Relaxed crystal structures

Ir2GaB (Cmcm), relaxed in r2SCAN:
{"group": "Cmcm", "cell": {"a": 2.862, "b": 12.302, "c": 5.625}, "sites": [["Ir", "8f", 0, 0.1466, 0.0007], ["Ga", "4c", 0, 0.497, 0.25], ["B", "4c", 0, 0.7169, 0.25]]}

NaGaTe2 (P1), no spin, relaxed in r2SCAN:
{"group": "P1", "cell": {"a": 9.03, "b": 10.657, "c": 10.998, "alpha": 89.9, "beta": 90.3, "gamma": 92.95}, "sites": [["Ga", "1a", 0, 0, 0], ["Na", "1a", 0.5578, 0.4861, -0.0673], ["Na", "1a", 0.4392, -0.0991, 0.4396], ["Na", "1a", -0.0354, 0.4926, 0.4646], ["Na", "1a", 0.2848, 0.2818, 0.2549], ["Na", "1a", 0.8234, 0.7334, 0.2238], ["Na", "1a", 0.2, 0.7216, 0.7127], ["Na", "1a", 0.7592, 0.2237, 0.6478], ["Ga", "1a", -0.0048, -0.0335, 0.5056], ["Ga", "1a", 0.5238, 0.4815, 0.5144], ["Ga", "1a", 0.4875, 0.0034, -0.0196], ["Ga", "1a", 0.0146, 0.3767, 0.0237], ["Ga", "1a", 0.2715, 0.224, 0.7406], ["Ga", "1a", 0.7354, 0.7659, 0.7649], ["Na", "1a", 0.2684, 0.7279, 0.186], ["Ga", "1a", 0.7584, 0.2226, 0.2728], ["Te", "1a", 0.2544, 0.0123, 0.1292], ["Te", "1a", 0.7892, 0.4341, 0.1465], ["Te", "1a", 0.7368, 0.0154, 0.1332], ["Te", "1a", 0.2572, 0.4819, 0.061], ["Te", "1a", 0.5214, 0.2087, 0.8564], ["Te", "1a", 0.9629, 0.7707, 0.9194], ["Te", "1a", 0.4858, 0.7774, 0.8877], ["Te", "1a", 0.0031, 0.2031, 0.8559], ["Te", "1a", 0.7332, 0.942, 0.604], ["Te", "1a", 0.2642, 0.4417, 0.6271], ["Te", "1a", 0.2368, 0.0073, 0.6357], ["Te", "1a", 0.7393, 0.527, 0.6838], ["Te", "1a", 0.5313, 0.643, 0.3444], ["Te", "1a", 0.9982, 0.1947, 0.399], ["Te", "1a", 0.5409, 0.2422, 0.426], ["Te", "1a", 0.0814, 0.7614, 0.4113]]}

SmGaTe2 (P21/m), relaxed in r2SCAN:
{"group": "P2_1/m", "cell": {"a": 6.202, "b": 4.397, "c": 8.765, "beta": 110.4}, "sites": [["Sm", "2e", 0.1288, 0.25, 0.289], ["Ga", "2e", 0.2629, 0.25, 0.8078], ["Te", "2e", 0.7044, 0.25, 0.426], ["Te", "2e", 0.7275, 0.25, 0.9275]]}

NdGaSb2 (I-42d), relaxed in r2SCAN:
{"group": "I-42d", "cell": {"a": 4.347, "c": 45.439}, "sites": [["Nd", "8c", 0, 0, 0.1934], ["Ga", "8d", 0.1531, 0.25, 0.125], ["Sb", "4a", 0, 0, 0], ["Sb", "4b", 0, 0, 0.5], ["Sb", "8c", 0, 0, 0.3306]]}

TlGaTe2 (I4/mcm), no spin, relaxed in r2SCAN:
{"group": "I4/mcm", "cell": {"a": 8.272, "c": 7.265}, "sites": [["Ga", "4a", 0, 0, 0.25], ["Tl", "4b", 0, 0.5, 0.25], ["Te", "8h", 0.1946, 0.6946, 0]]}

InGaTe2 (I4/mcm), no spin, relaxed in r2SCAN:
{"group": "I4/mcm", "cell": {"a": 8.329, "c": 7.164}, "sites": [["Ga", "4a", 0, 0, 0.25], ["In", "4b", 0, 0.5, 0.25], ["Te", "8h", 0.1857, 0.6857, 0]]}
